Relaxed structures from a DFT study of the gas-phase ligand exchange NbF5 + Al(N(CH3)2)3 → Nb(N(CH3)2)F4 + Al(N(CH3)2)2F

They can include metastable forms and fragments. Learned potentials proposed many of the starting structures.

A free molecule (2 C, 4 F, 6 H, 1 N and 1 Nb atoms, singlet), relaxed in ωB97X-D3(BJ):
14
pbc="F F F"
Nb 1.604 -0.188 0.047
C -0.942 0.78 -1.072
H -1.492 1.639 -0.653
H -1.648 0.128 -1.614
H -0.201 1.164 -1.789
N -0.282 0.035 -0.006
C -1.158 -0.532 1.012
H -0.569 -1.07 1.77
H -1.863 -1.245 0.554
H -1.728 0.268 1.515
F 1.679 -2.003 0.548
F 2.228 -0.697 -1.641
F 2.239 0.168 1.77
F 2.132 1.554 -0.44

The products' complex (1 Al, 6 C, 5 F, 18 H, 3 N and 1 Nb atoms, singlet), relaxed in ωB97X-D3(BJ):
34
pbc="F F F"
Nb -1.57 -1.135 -1.333
F -1.255 -1.8 -3.049
F -0.359 -2.328 -0.536
F -2.6 0.289 -1.963
F -0.032 2.432 0.246
F -3.056 -2.07 -0.695
Al 0.222 0.773 0.258
C -1.484 -0.98 1.769
H -1.327 -0.396 2.69
H -0.681 -1.72 1.693
H -2.447 -1.51 1.844
N -1.482 -0.076 0.596
C -2.56 0.927 0.774
H -2.529 1.677 -0.023
H -3.547 0.437 0.767
H -2.428 1.447 1.736
C 2.397 1.252 1.975
H 3.46 1.23 1.66
H 2.38 1.079 3.07
H 2.013 2.267 1.791
N 1.604 0.265 1.263
C 2.087 -1.079 1.488
H 1.484 -1.822 0.945
H 2.058 -1.354 2.562
H 3.138 -1.202 1.155
C 1.409 -0.563 -1.994
H 1.283 -0.978 -3.008
H 1.627 -1.384 -1.304
H 2.271 0.123 -1.996
N 0.19 0.165 -1.578
C -0.03 1.29 -2.519
H 0.872 1.921 -2.561
H -0.244 0.909 -3.532
H -0.866 1.917 -2.19

An intermediate (1 Al, 6 C, 5 F, 18 H, 3 N and 1 Nb atoms, singlet), relaxed in ωB97X-D3(BJ):
34
pbc="F F F"
Nb -0.656 -1.604 2.332
F -0.692 -0.002 3.295
F 0.457 -2.412 3.579
F 1.118 -0.857 1.499
F -0.443 -2.996 1.11
F -2.369 -2.086 2.799
Al 0.561 0.065 0.041
C -1.971 -1.187 -0.413
H -2.919 -1.591 -0.02
H -2.202 -0.534 -1.27
H -1.344 -2.01 -0.768
N -1.266 -0.402 0.632
C -2.109 0.768 0.975
H -2.289 1.37 0.07
H -1.617 1.404 1.715
H -3.081 0.439 1.379
C 0.53 -0.468 -2.734
H -0.175 -1.212 -3.161
H 0.001 0.499 -2.698
H 1.36 -0.357 -3.462
N 1.003 -0.852 -1.422
C 1.681 -2.131 -1.428
H 2.029 -2.397 -0.418
H 2.566 -2.123 -2.094
H 1.02 -2.953 -1.775
C 1.573 2.538 -0.894
H 2.556 2.944 -0.58
H 1.751 1.889 -1.764
H 0.96 3.398 -1.231
N 0.934 1.799 0.178
C 0.784 2.597 1.377
H 1.751 3.038 1.691
H 0.074 3.439 1.24
H 0.425 1.989 2.222
